Relaxed structures from a DFT study of a Ge dangling bond (backed by three Ge) near the interface of SiO2 on Ge(001)

They can include metastable forms and reference structures, such as a clean host or a free molecule. Learned potentials proposed many of the starting structures, and made any amorphous part.

A reaction's end (FGe96H4O71Si30, net moment 1 μB), relaxed in r2SCAN:
202
Lattice="11.3532 0 0 0 11.3532 0 -0.0758 -0.4005 28.642" pbc="T T T"
O 11.337 5.698 0.372
O 5.646 11.215 0.371
Ge 9.826 10.115 0.632
Ge 6.932 6.859 0.803
Ge 10.27 4.378 0.882
Ge 4.508 10.044 1.043
Ge 6.695 1.117 1.053
Ge 2.002 1.845 1.101
Ge 3.645 3.691 1.052
Ge 1.136 6.793 1.155
Ge 8.428 5.46 2.162
Ge 11.168 8.58 2.156
Ge 0.052 2.738 2.294
Ge 5.65 8.333 2.313
Ge 8.44 11.272 2.274
Ge 5.458 2.726 2.371
Ge 2.706 5.463 2.437
Ge 2.857 11.291 2.37
Ge 9.816 7.021 3.584
Ge 1.33 9.838 3.648
Ge 9.897 1.327 3.661
Ge 7.024 4.109 3.667
Ge 4.189 6.939 3.715
Ge 7.093 9.773 3.718
Ge 4.221 1.267 3.885
Ge 1.318 4.11 3.886
Ge 8.456 2.715 5.098
Ge 5.637 5.541 5.121
Ge 11.219 5.617 5.115
Ge 2.745 8.394 5.082
Ge 8.476 8.361 5.136
Ge 11.297 11.247 5.105
Ge 2.772 2.69 5.245
Ge 5.669 11.177 5.182
Ge 9.834 4.17 6.535
Ge 1.336 6.989 6.542
Ge 7.033 6.964 6.549
Ge 4.173 9.782 6.542
Ge 9.894 9.804 6.536
Ge 1.33 1.278 6.594
Ge 7.074 1.284 6.56
Ge 4.222 4.137 6.577
Ge 11.27 2.745 7.948
Ge 5.599 8.37 7.949
Ge 5.636 2.703 7.979
Ge 2.772 5.56 7.956
Ge 8.434 5.557 7.985
Ge 11.297 8.404 7.986
Ge 2.764 11.209 7.976
Ge 8.477 11.214 7.966
Ge 4.197 1.275 9.384
Ge 9.878 1.312 9.361
Ge 1.359 4.132 9.384
Ge 7.039 4.13 9.409
Ge 4.194 6.967 9.383
Ge 9.866 6.972 9.404
Ge 1.352 9.818 9.418
Ge 7.019 9.794 9.361
Ge 11.28 -0.076 10.802
Ge 2.776 2.693 10.804
Ge 8.465 2.692 10.794
Ge 5.603 5.545 10.808
Ge 11.3 5.547 10.811
Ge 2.797 8.398 10.793
Ge 8.428 8.403 10.806
Ge 5.61 11.2 10.796
Ge 7.046 1.258 12.194
Ge 4.209 4.103 12.221
Ge 9.895 4.083 12.215
Ge 1.383 6.997 12.193
Ge 7.005 6.979 12.233
Ge 4.191 9.803 12.25
Ge 9.821 9.886 12.196
Ge 1.353 1.296 12.262
Ge 11.304 8.496 13.513
Ge 5.653 2.652 13.607
Ge 2.789 5.548 13.599
Ge 8.444 5.508 13.563
Ge 2.747 -0.16 13.68
Ge 8.403 -0.109 13.711
Ge 11.292 2.692 13.712
Ge 5.577 8.383 13.7
Ge 9.915 6.992 14.807
Ge 4.18 1.282 15.04
Ge 7.082 4.063 15.007
Ge 1.332 4.221 15.07
Ge 4.144 6.969 15.115
Ge 1.365 9.757 15.136
Ge 9.853 1.274 15.165
Ge 6.975 9.788 15.154
Ge 0.362 6.18 16.211
Ge 3.041 3.02 16.3
Ge 5.486 5.306 16.33
Ge 8.704 8.465 16.272
Ge 8.801 3.063 16.435
Ge 2.248 7.853 16.418
Ge 5.534 -0.101 16.534
Ge 11.021 10.92 16.518
H 9.876 4.137 16.589
O 9.967 9.544 16.838
O 4.218 4.206 16.907
O 6.625 0.999 17.381
O 2.431 2.327 17.824
O 6.459 5.708 17.77
O 10.844 6.037 17.76
O 8.287 7.654 17.775
O 4.572 10.482 17.88
O 8.392 2.7 18.129
O 5.725 8.14 18.075
O 11.285 0.005 18.225
Si 6.935 7.104 18.442
Si 7.05 1.947 18.629
O 1.308 4.536 18.703
Si 5.177 9.383 18.944
H 3.917 0.348 19.046
O 5.907 3.012 18.985
Si 2.208 3.263 19.125
Si 0.164 5.579 19.157
O 8.944 10.587 19.346
Si 10.548 10.743 19.541
O 3.561 3.875 19.725
O 6.411 9.999 19.75
F 3.943 0.795 19.872
O 0.824 6.878 19.869
O 11.072 9.255 19.886
O 7.285 1.11 19.981
O 4.064 8.841 19.957
O 10.424 4.876 20.098
O 7.23 7.045 20.051
Si 5.087 3.724 20.158
Si 7.635 10.912 20.227
O 1.492 2.449 20.32
O 5.591 5.219 20.437
O 10.837 0.367 20.795
Si 0.508 8.187 20.767
Si 6.867 5.881 21.135
O 9.539 2.626 21.224
O 8.079 4.821 21.239
Si 9.576 4.242 21.31
O 1.87 8.883 21.303
Si 3.405 8.385 21.356
O 3.366 6.763 21.487
O 5.199 3.005 21.605
O 1.659 4.558 21.847
O 7.868 10.647 21.796
Si 10.437 1.456 21.913
Si 1.598 2.909 21.873
O 11.071 7.673 22.093
Si 2.662 5.686 22.484
O 0.362 2.175 22.591
O 6.469 6.372 22.639
O 4.201 9.07 22.588
O 2.902 2.42 22.672
O 10.302 4.618 22.713
Si 4.26 3.265 22.899
O 9.66 0.69 23.11
Si 8.174 0.073 23.181
O 3.859 4.822 23.164
O 7.16 1.31 23.408
O 1.766 6.581 23.498
O 4.859 0.127 23.573
Si 0.36 7.402 23.564
Si 4.349 9.99 23.913
O 8.314 5.338 24.133
Si 5.781 1.268 24.244
O 5.054 2.703 24.17
Si 9.903 5.151 24.179
Si 7.048 6.313 24.162
O 0.607 8.84 24.246
O 10.668 6.548 24.444
O 7.957 10.371 24.385
O 7.536 7.8 24.533
O 2.902 10.157 24.597
O 5.483 9.365 24.902
Si 7.084 9.229 25.122
Si 1.623 9.491 25.305
O 10.218 4.136 25.403
O 6.12 5.729 25.38
O 6.086 1.004 25.82
O 8.293 2.444 26.066
O 0.805 10.576 26.198
O 2.189 8.309 26.258
Si 9.199 3.691 26.583
H 9.644 7.905 26.636
O 7.489 9.254 26.702
Si 6.874 2.059 26.766
Si 6.531 4.986 26.784
O 6.008 3.446 26.852
O 8.163 4.92 26.929
Si 8.647 8.492 27.557
Si 2.44 8.354 27.846
Si 0.81 10.858 27.797
O 9.945 3.242 27.937
O 1.678 0.842 28.073
O 5.933 5.769 28.081
O 7.215 1.477 28.22
O 3.944 8.818 28.191
H 3.925 3.645 28.26
O 10.742 -0.317 28.546
O 2.087 6.913 28.451
O 1.455 9.507 28.48
O 8.069 7.409 28.589

A reaction's end (FGe96H4O71Si30, net moment 1 μB), relaxed in r2SCAN:
202
Lattice="11.3532 0 0 0 11.3532 0 -0.0758 -0.4005 28.642" pbc="T T T"
O 11.331 5.681 0.353
O 5.636 11.214 0.376
Ge 9.819 10.113 0.633
Ge 6.942 6.859 0.792
Ge 10.266 4.365 0.881
Ge 3.646 3.687 1.041
Ge 6.682 1.111 1.068
Ge 2.002 1.843 1.093
Ge 1.125 6.782 1.135
Ge 4.508 10.039 1.057
Ge 11.163 8.572 2.143
Ge 8.427 5.456 2.155
Ge 0.056 2.735 2.29
Ge 5.662 8.33 2.309
Ge 8.438 11.273 2.273
Ge 5.45 2.726 2.375
Ge 2.705 5.463 2.417
Ge 2.851 11.29 2.368
Ge 9.813 7.019 3.575
Ge 1.324 9.834 3.635
Ge 9.898 1.328 3.651
Ge 7.022 4.108 3.659
Ge 4.19 6.936 3.695
Ge 7.095 9.774 3.713
Ge 4.213 1.267 3.884
Ge 1.321 4.113 3.873
Ge 8.458 2.716 5.086
Ge 5.635 5.543 5.105
Ge 11.222 5.618 5.101
Ge 2.747 8.392 5.062
Ge 8.476 8.364 5.128
Ge 11.294 11.248 5.089
Ge 2.768 2.694 5.24
Ge 5.668 11.178 5.173
Ge 7.075 1.287 6.546
Ge 9.837 4.17 6.517
Ge 1.339 6.994 6.522
Ge 7.031 6.966 6.532
Ge 4.171 9.778 6.523
Ge 9.887 9.815 6.519
Ge 1.325 1.276 6.578
Ge 4.222 4.143 6.562
Ge 11.269 2.745 7.932
Ge 2.777 5.568 7.941
Ge 5.599 8.372 7.934
Ge 5.638 2.707 7.958
Ge 8.437 5.559 7.962
Ge 11.294 8.413 7.955
Ge 2.763 11.206 7.952
Ge 8.475 11.223 7.96
Ge 4.199 1.273 9.349
Ge 7.015 9.795 9.347
Ge 9.876 1.325 9.356
Ge 1.365 4.133 9.357
Ge 7.041 4.137 9.382
Ge 4.197 6.973 9.372
Ge 9.867 6.983 9.366
Ge 1.339 9.825 9.389
Ge 5.61 -0.141 10.777
Ge 11.277 -0.073 10.788
Ge 2.786 2.688 10.767
Ge 8.464 2.718 10.789
Ge 5.616 5.547 10.791
Ge 11.304 5.561 10.766
Ge 2.776 8.405 10.765
Ge 8.434 8.399 10.781
Ge 1.336 1.334 12.229
Ge 7.056 1.263 12.173
Ge 4.222 4.087 12.179
Ge 9.89 4.144 12.188
Ge 1.389 6.981 12.166
Ge 7.012 6.989 12.217
Ge 4.154 9.825 12.208
Ge 9.804 9.892 12.172
Ge 11.287 8.483 13.472
Ge 5.668 2.655 13.597
Ge 2.809 5.513 13.557
Ge 8.466 5.548 13.598
Ge 5.536 8.386 13.623
Ge 2.747 -0.093 13.662
Ge 8.412 -0.099 13.709
Ge 11.263 2.719 13.675
Ge 9.946 7.038 14.867
Ge 7.153 4.009 15.004
Ge 1.341 4.211 15.033
Ge 4.199 6.905 15.033
Ge 1.424 9.691 15.029
Ge 9.974 1.19 15.123
Ge 4.195 1.308 15.054
Ge 6.895 9.79 15.067
Ge 0.4 6.154 16.212
Ge 8.62 8.547 16.229
Ge 3.065 3.057 16.306
Ge 5.564 5.29 16.33
Ge 2.316 7.772 16.32
Ge 8.899 2.959 16.429
Ge 5.522 -0.109 16.53
O 9.481 10.089 16.497
H 9.939 4.065 16.603
Ge 11.2 10.281 16.847
O 4.239 4.259 16.915
O 6.614 1.006 17.361
F 0.043 8.629 17.515
O 6.562 5.763 17.735
O 10.845 5.925 17.734
O 2.462 2.371 17.837
O 8.297 7.819 17.803
H 2.674 8.151 17.75
O 4.59 10.464 17.849
O 8.423 2.657 18.119
O 5.705 8.128 18.154
O 11.298 -0.193 18.369
Si 6.978 7.16 18.456
Si 7.057 1.943 18.606
O 1.379 4.596 18.75
O 5.941 3.048 18.957
Si 5.143 9.411 18.958
Si 2.242 3.297 19.139
Si 0.163 5.574 19.159
O 8.9 10.622 19.403
Si 10.488 10.702 19.704
O 3.608 3.857 19.762
O 6.35 10.02 19.824
O 0.753 6.91 19.854
O 7.221 1.127 19.985
O 3.997 8.902 19.961
O 10.458 4.831 20.114
O 7.301 7.061 20.059
Si 5.147 3.751 20.155
O 10.856 9.22 20.201
O 1.52 2.465 20.325
Si 7.582 10.938 20.27
O 5.635 5.248 20.435
O 10.832 0.402 20.867
Si 0.449 8.133 20.861
Si 6.912 5.909 21.141
O 9.525 2.633 21.296
Si 9.6 4.249 21.343
O 8.11 4.839 21.26
O 1.818 8.869 21.331
Si 3.364 8.404 21.354
O 3.352 6.778 21.474
O 5.266 3.002 21.591
O 7.852 10.701 21.838
Si 1.619 2.929 21.879
O 1.679 4.574 21.875
Si 10.44 1.483 21.988
O 11.117 7.501 22.189
Si 2.705 5.691 22.497
O 0.39 2.201 22.619
O 2.945 2.425 22.633
O 6.507 6.392 22.645
O 4.168 9.083 22.587
O 10.332 4.627 22.742
Si 4.305 3.266 22.872
O 3.926 4.826 23.121
Si 8.177 0.102 23.231
O 9.669 0.711 23.186
O 7.167 1.339 23.457
O 4.869 0.132 23.559
O 1.866 6.558 23.581
Si 0.431 7.327 23.655
Si 4.338 10.001 23.91
O 5.053 2.707 24.17
Si 9.941 5.125 24.221
O 8.364 5.385 24.156
Si 7.078 6.331 24.172
Si 5.771 1.271 24.261
O 0.629 8.805 24.266
O 7.946 10.393 24.424
O 10.773 6.465 24.566
O 7.536 7.824 24.553
O 2.893 10.193 24.594
O 5.466 9.373 24.901
Si 7.066 9.245 25.144
Si 1.633 9.498 25.31
O 10.206 4.056 25.408
O 6.143 5.725 25.373
O 6.041 0.996 25.841
O 8.268 2.404 26.08
O 0.795 10.57 26.198
O 2.23 8.327 26.256
Si 9.186 3.641 26.595
H 9.635 7.952 26.611
O 7.456 9.262 26.727
Si 6.843 2.048 26.78
O 5.992 3.445 26.845
Si 6.536 4.977 26.78
O 8.166 4.885 26.933
Si 8.638 8.503 27.554
Si 2.446 8.351 27.849
Si 0.807 10.854 27.797
O 9.932 3.2 27.951
O 1.673 0.84 28.065
O 5.94 5.767 28.073
O 7.186 1.483 28.237
H 3.934 3.635 28.249
O 3.95 8.797 28.214
O 2.067 6.907 28.426
O 10.741 -0.323 28.548
O 1.46 9.506 28.477
O 8.091 7.384 28.565

A reaction's end (FGe96H4O71Si30, net moment 1 μB), relaxed in r2SCAN:
202
Lattice="11.3532 0 0 0 11.3532 0 -0.0758 -0.4005 28.642" pbc="T T T"
O 11.338 5.696 0.369
O 5.644 11.214 0.369
Ge 9.826 10.114 0.643
Ge 6.934 6.865 0.808
Ge 10.274 4.378 0.892
Ge 6.701 1.113 1.045
Ge 3.646 3.691 1.046
Ge 4.509 10.043 1.047
Ge 2.002 1.847 1.101
Ge 1.14 6.794 1.143
Ge 8.435 5.47 2.162
Ge 11.175 8.578 2.155
Ge 0.056 2.739 2.301
Ge 5.653 8.336 2.32
Ge 8.441 11.275 2.28
Ge 5.466 2.729 2.358
Ge 2.711 5.467 2.429
Ge 2.858 11.293 2.369
Ge 9.823 7.023 3.587
Ge 1.333 9.841 3.647
Ge 9.899 1.33 3.665
Ge 7.027 4.114 3.661
Ge 4.191 6.939 3.715
Ge 7.097 9.775 3.723
Ge 4.228 1.271 3.877
Ge 1.325 4.115 3.884
Ge 8.456 2.72 5.096
Ge 5.639 5.541 5.119
Ge 11.225 5.618 5.116
Ge 2.746 8.395 5.08
Ge 8.48 8.362 5.138
Ge 11.299 11.248 5.105
Ge 2.779 2.691 5.241
Ge 5.67 11.181 5.18
Ge 9.836 4.171 6.533
Ge 1.339 6.991 6.541
Ge 7.036 6.964 6.548
Ge 4.174 9.784 6.538
Ge 9.898 9.805 6.537
Ge 1.334 1.278 6.59
Ge 7.075 1.288 6.559
Ge 4.227 4.136 6.576
Ge 11.272 2.745 7.943
Ge 5.6 8.371 7.945
Ge 5.639 2.702 7.981
Ge 2.777 5.56 7.95
Ge 8.435 5.556 7.984
Ge 11.299 8.403 7.988
Ge 2.765 11.208 7.973
Ge 8.479 11.216 7.962
Ge 4.195 1.274 9.383
Ge 9.88 1.311 9.357
Ge 1.361 4.134 9.375
Ge 7.043 4.128 9.411
Ge 4.199 6.964 9.378
Ge 9.866 6.971 9.403
Ge 1.356 9.817 9.419
Ge 7.019 9.799 9.355
Ge 11.282 -0.076 10.798
Ge 2.774 2.697 10.798
Ge 8.468 2.687 10.796
Ge 5.606 5.543 10.807
Ge 11.304 5.545 10.804
Ge 2.8 8.389 10.79
Ge 8.425 8.405 10.799
Ge 5.61 11.2 10.795
Ge 7.043 1.257 12.197
Ge 4.21 4.099 12.217
Ge 9.906 4.077 12.211
Ge 1.386 6.987 12.192
Ge 7.008 6.98 12.23
Ge 4.199 9.789 12.244
Ge 9.82 9.885 12.187
Ge 1.352 1.301 12.258
Ge 8.459 5.511 13.545
Ge 11.301 8.489 13.501
Ge 5.653 2.659 13.612
Ge 2.795 5.539 13.602
Ge 2.752 -0.163 13.653
Ge 8.399 -0.119 13.705
Ge 11.293 2.689 13.725
Ge 5.58 8.373 13.708
Ge 9.926 6.981 14.806
Ge 4.185 1.257 15.023
Ge 7.077 4.103 14.991
Ge 1.342 4.217 15.085
Ge 4.119 6.98 15.123
Ge 1.351 9.779 15.099
Ge 9.824 1.279 15.167
Ge 6.982 9.783 15.159
Ge 0.386 6.192 16.213
Ge 3.051 2.979 16.293
Ge 5.475 5.326 16.336
Ge 8.705 8.44 16.276
Ge 8.772 3.085 16.427
Ge 2.236 7.899 16.411
Ge 5.531 -0.113 16.531
Ge 11.002 10.91 16.484
H 9.869 4.137 16.589
O 4.313 4.091 16.849
O 9.978 9.515 16.837
O 6.62 0.991 17.391
O 6.428 5.679 17.81
O 10.867 6.025 17.762
O 8.303 7.592 17.77
O 4.575 10.437 17.818
O 2.471 2.317 17.854
O 8.33 2.762 18.125
O 5.771 8.144 18.097
O 11.291 -0.006 18.189
F 3.473 6.393 18.427
Si 6.943 7.077 18.456
Si 7.031 1.947 18.63
O 1.162 4.394 18.819
H 3.514 5.564 18.897
Si 5.176 9.396 18.917
O 5.836 2.947 19.033
Si 2.228 3.243 19.146
Si 0.113 5.566 19.185
O 8.951 10.571 19.315
Si 10.556 10.73 19.5
O 3.564 4.087 19.559
O 6.392 10.045 19.735
O 0.816 6.841 19.896
O 11.083 9.247 19.869
O 7.325 1.119 19.981
O 4.077 8.883 19.963
O 10.319 4.952 20.125
O 7.244 7.006 20.069
Si 5.036 3.747 20.151
Si 7.648 10.909 20.201
O 1.83 2.35 20.429
O 5.592 5.189 20.524
O 10.85 0.388 20.731
Si 0.508 8.178 20.759
O 9.543 2.636 21.206
Si 6.872 5.882 21.186
Si 9.552 4.248 21.346
O 8.038 4.783 21.333
Si 3.415 8.404 21.345
O 1.872 8.872 21.293
O 4.919 2.941 21.543
O 3.392 6.778 21.494
O 1.721 4.54 21.835
O 7.895 10.617 21.765
Si 10.439 1.451 21.866
Si 1.66 2.893 21.954
O 11.061 7.695 22.093
O 0.357 2.178 22.538
Si 2.682 5.706 22.49
O 4.19 9.103 22.586
O 10.306 4.609 22.739
O 6.473 6.407 22.676
O 2.834 2.468 22.968
Si 4.225 3.291 22.971
Si 8.205 0.046 23.145
O 9.689 0.664 23.065
O 3.884 4.865 23.196
O 7.195 1.289 23.356
O 1.755 6.583 23.482
O 4.856 0.175 23.552
Si 0.358 7.422 23.558
Si 4.352 10.032 23.904
O 5.181 2.759 24.131
Si 5.829 1.283 24.209
Si 9.91 5.167 24.2
O 8.322 5.359 24.158
Si 7.049 6.326 24.201
O 0.628 8.858 24.234
O 10.672 6.569 24.446
O 7.987 10.363 24.361
O 7.527 7.808 24.591
O 2.909 10.2 24.597
O 5.494 9.417 24.887
Si 7.09 9.26 25.132
Si 1.635 9.513 25.3
O 10.231 4.16 25.427
O 6.12 5.721 25.406
O 6.122 1.006 25.783
O 8.312 2.451 26.058
O 2.212 8.33 26.244
O 0.803 10.585 26.194
Si 9.209 3.696 26.598
H 9.633 7.948 26.628
O 7.494 9.322 26.709
Si 6.895 2.049 26.755
Si 6.532 4.971 26.807
O 6.018 3.428 26.857
O 8.164 4.914 26.95
Si 8.636 8.524 27.557
Si 2.443 8.357 27.838
Si 0.808 10.862 27.795
O 9.948 3.233 27.949
O 1.672 0.847 28.072
O 5.926 5.738 28.108
O 7.231 1.444 28.199
O 3.948 8.807 28.198
H 3.916 3.642 28.251
O 2.071 6.914 28.423
O 10.74 -0.322 28.544
O 8.034 7.417 28.546
O 1.46 9.511 28.47

A reaction's end (FGe96H4O71Si30, net moment 1 μB), relaxed in r2SCAN:
202
Lattice="11.3532 0 0 0 11.3532 0 -0.0758 -0.4005 28.642" pbc="T T T"
O 11.343 5.696 0.365
O 5.644 11.216 0.368
Ge 9.824 10.115 0.638
Ge 6.934 6.871 0.802
Ge 10.276 4.382 0.892
Ge 6.705 1.115 1.037
Ge 3.649 3.697 1.037
Ge 4.51 10.045 1.042
Ge 2.004 1.852 1.092
Ge 1.142 6.797 1.138
Ge 11.176 8.582 2.15
Ge 8.441 5.481 2.159
Ge 0.061 2.744 2.298
Ge 5.471 2.736 2.348
Ge 5.657 8.341 2.317
Ge 8.444 11.279 2.277
Ge 2.715 5.472 2.424
Ge 2.86 11.299 2.362
Ge 9.827 7.031 3.584
Ge 1.336 9.848 3.639
Ge 9.903 1.335 3.658
Ge 7.031 4.122 3.652
Ge 4.194 6.946 3.71
Ge 7.1 9.781 3.719
Ge 4.233 1.278 3.867
Ge 1.331 4.122 3.879
Ge 8.463 2.728 5.089
Ge 5.646 5.547 5.113
Ge 11.231 5.627 5.113
Ge 2.752 8.406 5.075
Ge 8.486 8.37 5.136
Ge 11.305 11.255 5.1
Ge 2.787 2.699 5.237
Ge 5.675 11.19 5.176
Ge 9.843 4.178 6.527
Ge 1.346 7.004 6.534
Ge 7.042 6.97 6.542
Ge 4.181 9.793 6.535
Ge 9.905 9.813 6.53
Ge 1.343 1.285 6.583
Ge 7.081 1.298 6.55
Ge 4.236 4.144 6.569
Ge 11.282 2.752 7.939
Ge 2.788 5.573 7.942
Ge 5.611 8.379 7.944
Ge 5.65 2.713 7.98
Ge 8.444 5.563 7.982
Ge 11.307 8.415 7.986
Ge 2.777 11.221 7.974
Ge 8.485 11.225 7.957
Ge 9.883 1.321 9.35
Ge 4.209 1.289 9.383
Ge 1.375 4.147 9.36
Ge 7.052 4.139 9.412
Ge 4.208 6.971 9.375
Ge 9.873 6.98 9.396
Ge 1.366 9.829 9.414
Ge 7.029 9.808 9.351
Ge 5.626 -0.143 10.798
Ge 11.288 -0.061 10.797
Ge 2.791 2.721 10.796
Ge 8.482 2.7 10.803
Ge 5.616 5.555 10.817
Ge 11.32 5.554 10.792
Ge 2.809 8.398 10.789
Ge 8.438 8.413 10.802
Ge 1.359 1.331 12.234
Ge 7.055 1.272 12.201
Ge 4.221 4.115 12.232
Ge 9.929 4.094 12.204
Ge 1.388 6.997 12.183
Ge 7.018 6.993 12.239
Ge 4.196 9.812 12.236
Ge 9.835 9.891 12.184
Ge -0.015 8.519 13.52
Ge 2.712 -0.167 13.639
Ge 5.653 2.652 13.639
Ge 8.484 5.518 13.554
Ge 2.805 5.568 13.615
Ge 8.428 -0.109 13.714
Ge -0.031 2.714 13.732
Ge 5.591 8.406 13.713
Ge 9.933 7.019 14.804
Ge 4.141 1.25 15.011
Ge 7.126 4.08 14.982
Ge 1.348 4.261 15.103
Ge 4.15 6.991 15.128
Ge 1.475 9.672 15.112
Ge 9.89 1.261 15.158
Ge 6.985 9.821 15.165
Ge 3.05 2.99 16.303
Ge 0.333 6.201 16.256
Ge 8.695 8.466 16.281
Ge 8.816 3.051 16.447
Ge 5.511 5.292 16.352
Ge 5.504 -0.094 16.535
Ge 11.099 10.855 16.49
H 9.91 4.101 16.621
O 4.458 3.947 16.784
Ge 2.379 7.538 16.769
O 9.978 9.535 16.825
O 6.564 1.044 17.376
O 2.44 2.328 17.839
O 6.484 5.654 17.804
O 10.796 5.981 17.784
F 3.024 6.205 17.809
O 8.274 7.65 17.782
H 2.367 8.641 17.823
O 4.594 10.411 17.823
O 8.357 2.715 18.129
O 5.708 8.062 18.133
O -0.018 -0.033 18.194
Si 6.946 7.059 18.475
Si 7.012 1.965 18.633
O 1.074 4.334 18.854
Si 5.18 9.366 18.924
O 5.889 3.026 19.048
Si 2.21 3.243 19.153
Si 0.07 5.536 19.207
O 8.963 10.619 19.291
Si 10.568 10.731 19.502
O 3.544 4.03 19.567
O 6.438 9.982 19.701
O 0.787 6.83 19.878
O 11.049 9.232 19.869
O 7.263 1.097 19.967
O 4.078 8.89 19.985
Si 5.013 3.791 20.14
O 7.284 6.98 20.078
O 10.257 4.981 20.16
Si 7.65 10.903 20.18
O 1.792 2.324 20.421
O 5.551 5.246 20.518
O 10.866 0.377 20.739
Si 0.487 8.162 20.75
O 9.543 2.619 21.206
Si 6.854 5.871 21.195
O 1.851 8.869 21.27
Si 9.513 4.23 21.366
O 7.987 4.735 21.364
Si 3.393 8.4 21.354
O 4.97 2.984 21.546
O 3.365 6.779 21.498
O 7.897 10.616 21.745
O 1.702 4.526 21.838
Si 10.447 1.442 21.872
Si 1.657 2.876 21.942
O 11.052 7.683 22.091
Si 2.665 5.694 22.484
O 0.359 2.168 22.555
O 4.157 9.101 22.601
O 6.468 6.412 22.686
O 10.273 4.588 22.757
O 2.854 2.455 22.932
Si 4.234 3.296 22.954
Si 8.198 0.042 23.13
O 9.686 0.652 23.064
O 3.869 4.863 23.198
O 7.19 1.285 23.344
O 4.851 0.172 23.547
O 1.739 6.568 23.485
Si 0.349 7.413 23.556
Si 4.335 10.037 23.909
O 5.173 2.758 24.131
Si 5.824 1.285 24.198
Si 9.895 5.166 24.211
O 8.307 5.357 24.184
Si 7.034 6.324 24.212
O 0.625 8.852 24.229
O 7.97 10.354 24.341
O 10.656 6.571 24.446
O 7.509 7.805 24.614
O 2.896 10.217 24.609
O 5.477 9.419 24.893
Si 7.075 9.265 25.13
Si 1.624 9.514 25.297
O 10.227 4.172 25.447
O 6.103 5.717 25.418
O 6.122 1.003 25.773
O 8.307 2.456 26.056
O 2.207 8.333 26.242
O 0.784 10.579 26.196
Si 9.2 3.698 26.606
H 9.625 7.963 26.617
Si 6.891 2.045 26.747
O 7.489 9.347 26.706
Si 6.52 4.965 26.814
O 6.009 3.421 26.864
O 8.151 4.91 26.969
Si 8.627 8.536 27.545
Si 2.444 8.361 27.833
Si 0.805 10.863 27.794
O 9.937 3.229 27.959
O 1.67 0.849 28.065
O 5.915 5.728 28.122
O 7.234 1.436 28.19
H 3.915 3.65 28.242
O 3.95 8.809 28.195
O 2.074 6.918 28.421
O 8.019 7.426 28.528
O 1.463 9.515 28.471
O 10.742 -0.318 28.554
